Relaxed structures: P4mm BaTiO3(100) on I4/mmm SrO2(001)

4 cells of BaTiO3(100) on 5 of SrO2(001), with [001] along [120]; the film is strained by −0.7% and −2.2% in the plane and +2.4% along its normal. The learned potential PET-MAD placed the film on the substrate, for up to three pairs of terminations. DFT then relaxed up to 6 Å on each side of the interface, with the rest of the substrate held and the rest of the film rigid, and the same atoms of each slab alone.

The strained slab of P4mm BaTiO3(100) alone (20 Ba, 60 O and 20 Ti atoms), relaxed in r2SCAN+rVV10:
100
Lattice="3.5317 7.0633 0 -7.0633 3.5317 0 0 0 32" pbc="T T F"
O 0.144 1.15 6.883
O -3.387 2.915 6.884
O -0.748 3.827 6.885
O 1.911 4.681 6.884
O -4.279 5.593 6.884
O -1.622 6.448 6.883
O 1.018 7.359 6.885
O -2.513 9.125 6.884
Ti 1.159 2.978 7.033
Ti -2.372 4.744 7.033
Ti 2.925 6.51 7.033
Ti -0.607 8.276 7.033
Ba -1.536 2.079 8.899
O 1.077 2.95 8.877
Ba -5.067 3.845 8.899
O -2.455 4.716 8.877
Ba 0.231 5.611 8.898
O 2.843 6.482 8.877
Ba -3.301 7.377 8.899
O -0.689 8.248 8.877
O 0.186 1.173 10.932
O -3.345 2.939 10.931
O -0.703 3.838 10.933
O 1.952 4.705 10.931
O -4.235 5.604 10.933
O -1.58 6.471 10.932
O 1.063 7.37 10.933
O -2.469 9.136 10.933
Ti 1.162 2.976 11.013
Ti -2.37 4.742 11.013
Ti 2.928 6.508 11.013
Ti -0.603 8.273 11.013
O 1.096 2.965 12.899
O -2.436 4.731 12.899
O 2.862 6.497 12.899
O -0.67 8.263 12.899
Ba -1.536 2.066 13.019
Ba -5.068 3.831 13.019
Ba 0.23 5.597 13.019
Ba -3.302 7.363 13.019
O 0.2 1.214 14.979
O -3.331 2.98 14.979
O -0.692 3.858 14.98
O 1.966 4.745 14.979
O -4.223 5.624 14.98
O -1.566 6.511 14.979
O 1.074 7.39 14.98
O -2.458 9.156 14.98
Ti 1.14 2.926 15.129
Ti -2.392 4.691 15.129
Ti 2.905 6.457 15.129
Ti -0.626 8.223 15.129
O 1.096 2.965 16.969
O -2.436 4.731 16.969
O 2.862 6.497 16.969
O -0.67 8.263 16.969
Ba -1.536 2.066 17.09
Ba -5.068 3.831 17.09
Ba 0.23 5.597 17.09
Ba -3.302 7.363 17.09
O 0.2 1.214 19.05
O -3.331 2.98 19.05
O 1.966 4.745 19.05
O -1.566 6.511 19.05
O -0.692 3.858 19.051
O -4.223 5.624 19.051
O 1.074 7.39 19.051
O -2.458 9.156 19.051
Ti 1.14 2.926 19.2
Ti -2.392 4.691 19.2
Ti 2.905 6.457 19.2
Ti -0.626 8.223 19.2
Ba -1.535 2.068 21.105
O 1.104 2.959 21.085
Ba -5.067 3.834 21.105
O -2.428 4.725 21.085
Ba 0.23 5.599 21.105
O 2.869 6.491 21.085
Ba -3.301 7.365 21.105
O -0.662 8.257 21.085
O 0.225 1.191 23.166
O -3.306 2.957 23.166
Ti 1.099 2.955 23.221
O -0.658 3.837 23.167
Ti -2.432 4.72 23.221
O 1.991 4.723 23.166
O -4.19 5.603 23.167
O -1.54 6.489 23.166
Ti 2.865 6.486 23.221
O 1.107 7.368 23.167
Ti -0.666 8.252 23.221
O -2.424 9.134 23.167
Ba -1.543 2.075 25.076
O 1.106 2.955 25.098
Ba -5.075 3.841 25.076
O -2.426 4.721 25.098
Ba 0.223 5.607 25.076
O 2.872 6.487 25.098
Ba -3.309 7.373 25.076
O -0.66 8.252 25.098

The interface (20 Ba, 120 O, 30 Sr and 20 Ti atoms), relaxed in r2SCAN+rVV10:
190
Lattice="3.5317 7.0633 0 -7.0633 3.5317 0 0 0 53.76" pbc="T T F"
O -3.536 3.525 7.379
O -0.004 3.525 7.379
O -3.536 7.056 7.379
O -0.004 7.056 7.379
O 3.528 7.056 7.379
Sr -1.77 1.759 8.178
Sr -5.301 5.291 8.178
Sr -1.77 5.291 8.178
Sr 1.762 5.291 8.178
Sr -1.77 8.822 8.178
O -3.535 3.525 8.887
O -0.003 3.525 8.887
O -3.535 7.057 8.887
O -0.003 7.057 8.887
O 3.528 7.057 8.887
O -1.775 1.771 10.731
O -5.307 5.303 10.731
O -1.775 5.303 10.731
O 1.756 5.303 10.731
O -1.775 8.835 10.731
Sr -3.536 3.532 11.482
Sr -0.005 3.532 11.482
Sr -3.536 7.064 11.482
Sr -0.005 7.064 11.482
Sr 3.527 7.064 11.482
O -1.766 1.766 12.222
O -5.298 5.298 12.222
O -1.766 5.298 12.222
O 1.766 5.298 12.222
O -1.766 8.829 12.222
O 0 0 14.044
O -3.532 3.532 14.044
O 0 3.532 14.044
O -3.532 7.063 14.044
O 0 7.063 14.044
Sr -1.766 1.766 14.793
Sr -5.298 5.298 14.793
Sr -1.766 5.298 14.793
Sr 1.766 5.298 14.793
Sr -1.766 8.829 14.793
O 0 0 15.542
O -3.532 3.532 15.542
O 0 3.532 15.542
O -3.532 7.063 15.542
O 0 7.063 15.542
O -1.766 1.766 17.365
O -5.298 5.298 17.365
O -1.766 5.298 17.365
O 1.766 5.298 17.365
O -1.766 8.829 17.365
Sr 0 0 18.114
Sr -3.532 3.532 18.114
Sr 0 3.532 18.114
Sr -3.532 7.063 18.114
Sr 0 7.063 18.114
O -1.766 1.766 18.863
O -5.298 5.298 18.863
O -1.766 5.298 18.863
O 1.766 5.298 18.863
O -1.766 8.829 18.863
O 0 0 20.685
O -3.532 3.532 20.685
O 0 3.532 20.685
O -3.532 7.063 20.685
O 0 7.063 20.685
Sr -1.748 1.788 21.446
Sr -5.32 5.314 21.446
Sr -1.742 5.279 21.447
Sr 1.749 5.273 21.447
Sr -1.765 8.829 21.412
O 0.001 3.53 22.18
O -3.543 3.554 22.167
O -3.518 7.039 22.167
O 3.51 7.05 22.167
O 0.025 7.075 22.167
O -1.766 8.83 23.953
O -1.755 1.808 24.071
O -5.34 5.309 24.071
O -1.725 5.288 24.07
O 1.755 5.256 24.071
Sr -3.536 3.547 24.634
Sr -3.526 7.048 24.632
Sr 0.015 7.068 24.633
Sr 3.516 7.058 24.633
Sr 0.001 3.529 25.333
O -1.765 8.829 25.462
O -1.853 1.74 25.567
O -5.271 5.209 25.567
O 1.854 5.32 25.566
O -1.788 5.384 25.566
O 0.004 3.524 27.821
Ba -2.601 2.614 28.254
Ba -6.153 4.45 28.253
O -3.526 5.288 28.296
Ba -0.907 6.126 28.254
O 1.775 7.053 28.296
Ba -4.459 7.962 28.253
O -1.756 8.82 28.311
O -0.864 1.784 30.157
O -4.407 3.529 30.217
O -1.732 4.392 30.158
Ti -3.533 5.285 30.178
O 0.876 5.26 30.157
O -5.319 6.183 30.158
O -2.643 7.05 30.217
Ti 1.762 7.057 30.179
O 0.014 7.934 30.217
Ti -1.772 8.819 30.181
O -3.528 9.701 30.217
Ti 0.001 3.523 30.339
Ba -2.677 2.632 32.247
O 0.008 3.522 32.18
Ba -6.176 4.381 32.248
O -3.521 5.288 32.227
Ba -0.894 6.197 32.247
O 1.776 7.053 32.226
Ba -4.393 7.945 32.248
O -1.755 8.819 32.255
O -0.857 1.754 34.211
O -4.388 3.52 34.211
O -1.737 4.393 34.212
O 0.909 5.286 34.211
O -5.269 6.159 34.212
O -2.622 7.052 34.211
O 0.028 7.925 34.212
O -3.503 9.691 34.212
Ti -0.051 3.533 34.361
Ti -3.582 5.299 34.361
Ti 1.715 7.064 34.361
Ti -1.817 8.83 34.361
O 0.007 3.522 36.201
O -3.525 5.287 36.201
O 1.773 7.053 36.201
O -1.759 8.819 36.201
Ba -2.665 2.642 36.322
Ba -6.197 4.408 36.322
Ba -0.899 6.174 36.322
Ba -4.431 7.939 36.322
O -0.857 1.754 38.282
O -4.388 3.52 38.282
O -1.737 4.393 38.283
O 0.909 5.286 38.282
O -5.269 6.159 38.283
O -2.622 7.052 38.282
O 0.028 7.925 38.283
O -3.503 9.691 38.283
Ti -0.051 3.533 38.431
Ti -3.582 5.299 38.431
Ti 1.715 7.064 38.431
Ti -1.817 8.83 38.431
O 0.007 3.522 40.271
O -3.525 5.287 40.271
O 1.773 7.053 40.271
O -1.759 8.819 40.271
Ba -2.665 2.642 40.392
Ba -6.197 4.408 40.392
Ba -0.899 6.174 40.392
Ba -4.431 7.939 40.392
O -0.87 1.773 42.342
O -4.402 3.538 42.342
O -1.748 4.407 42.341
O 0.895 5.304 42.342
O -5.279 6.173 42.341
O -2.636 7.07 42.342
O 0.018 7.939 42.341
O -3.514 9.705 42.341
Ti -0.034 3.51 42.394
Ti -3.566 5.276 42.394
Ti 1.732 7.042 42.394
Ti -1.8 8.808 42.394
O 0.01 3.528 44.347
O -3.521 5.294 44.347
O 1.776 7.06 44.347
O -1.755 8.826 44.347
Ba -2.669 2.634 44.424
Ba -6.201 4.4 44.424
Ba -0.904 6.166 44.424
Ba -4.435 7.931 44.424
Ti -0.106 3.487 46.269
Ti -3.638 5.253 46.269
Ti 1.66 7.019 46.269
Ti -1.872 8.785 46.269
O -0.806 1.815 46.379
O -4.338 3.581 46.379
O -1.673 4.416 46.376
O 0.96 5.346 46.379
O -5.205 6.182 46.376
O -2.572 7.112 46.379
O 0.093 7.948 46.376
O -3.439 9.714 46.376

The strained slab of P4mm BaTiO3(100) alone (20 Ba, 60 O and 20 Ti atoms), relaxed in r2SCAN+rVV10:
100
Lattice="3.5317 7.0633 0 -7.0633 3.5317 0 0 0 32" pbc="T T F"
O 0.004 3.52 6.947
O -3.527 5.286 6.947
O 1.77 7.051 6.947
O -1.762 8.818 6.947
Ba -2.644 2.639 6.974
Ba -6.176 4.404 6.974
Ba -0.877 6.17 6.974
Ba -4.409 7.935 6.974
O -0.881 1.753 8.878
O -4.413 3.519 8.878
Ti 0.006 3.521 8.887
O -1.765 4.403 8.878
Ti -3.526 5.287 8.888
O 0.884 5.285 8.878
O -5.296 6.169 8.878
O -2.647 7.051 8.878
Ti 1.772 7.053 8.888
O 0.001 7.934 8.878
Ti -1.76 8.818 8.887
O -3.531 9.7 8.878
Ba -2.652 2.638 10.93
O 0.007 3.52 10.896
Ba -6.184 4.404 10.93
O -3.524 5.286 10.896
Ba -0.887 6.17 10.93
O 1.773 7.052 10.896
Ba -4.418 7.936 10.93
O -1.759 8.817 10.896
O -0.859 1.752 12.885
O -4.39 3.518 12.885
O -1.739 4.392 12.886
O 0.907 5.284 12.885
O -5.271 6.157 12.886
O -2.624 7.05 12.885
O 0.026 7.923 12.886
O -3.505 9.689 12.886
Ti -0.053 3.531 13.035
Ti -3.585 5.297 13.035
Ti 1.713 7.063 13.035
Ti -1.819 8.829 13.035
O 0.005 3.52 14.875
O -3.527 5.286 14.875
O 1.771 7.052 14.875
O -1.761 8.818 14.875
Ba -2.667 2.64 14.995
Ba -6.199 4.406 14.995
Ba -0.901 6.172 14.995
Ba -4.433 7.938 14.995
O -0.859 1.752 16.956
O -4.39 3.518 16.956
O -1.739 4.392 16.957
O 0.907 5.284 16.956
O -5.271 6.157 16.957
O -2.624 7.05 16.956
O 0.026 7.923 16.957
O -3.505 9.689 16.957
Ti -0.053 3.531 17.105
Ti -3.585 5.297 17.105
Ti 1.713 7.063 17.105
Ti -1.819 8.829 17.105
O 0.005 3.52 18.945
O -3.527 5.286 18.945
O 1.771 7.052 18.945
O -1.761 8.818 18.945
Ba -2.667 2.64 19.066
Ba -6.199 4.406 19.066
Ba -0.901 6.172 19.066
Ba -4.433 7.938 19.066
O -0.873 1.771 21.016
O -4.404 3.537 21.016
O -1.75 4.406 21.015
O 0.893 5.303 21.016
O -5.282 6.172 21.015
O -2.638 7.069 21.016
O 0.016 7.938 21.015
O -3.516 9.703 21.015
Ti -0.036 3.509 21.067
Ti -3.568 5.275 21.067
Ti 1.73 7.041 21.067
Ti -1.802 8.806 21.067
O 0.008 3.527 23.021
O -3.523 5.293 23.021
O 1.774 7.059 23.021
O -1.757 8.824 23.021
Ba -2.672 2.632 23.099
Ba -6.203 4.398 23.099
Ba -0.906 6.164 23.099
Ba -4.437 7.93 23.099
Ti -0.108 3.486 24.943
Ti -3.64 5.251 24.943
Ti 1.658 7.017 24.943
Ti -1.874 8.783 24.943
O -1.675 4.415 25.05
O -5.207 6.18 25.05
O 0.09 7.946 25.05
O -3.441 9.712 25.05
O -0.808 1.813 25.053
O -4.34 3.579 25.053
O 0.958 5.345 25.053
O -2.574 7.111 25.053
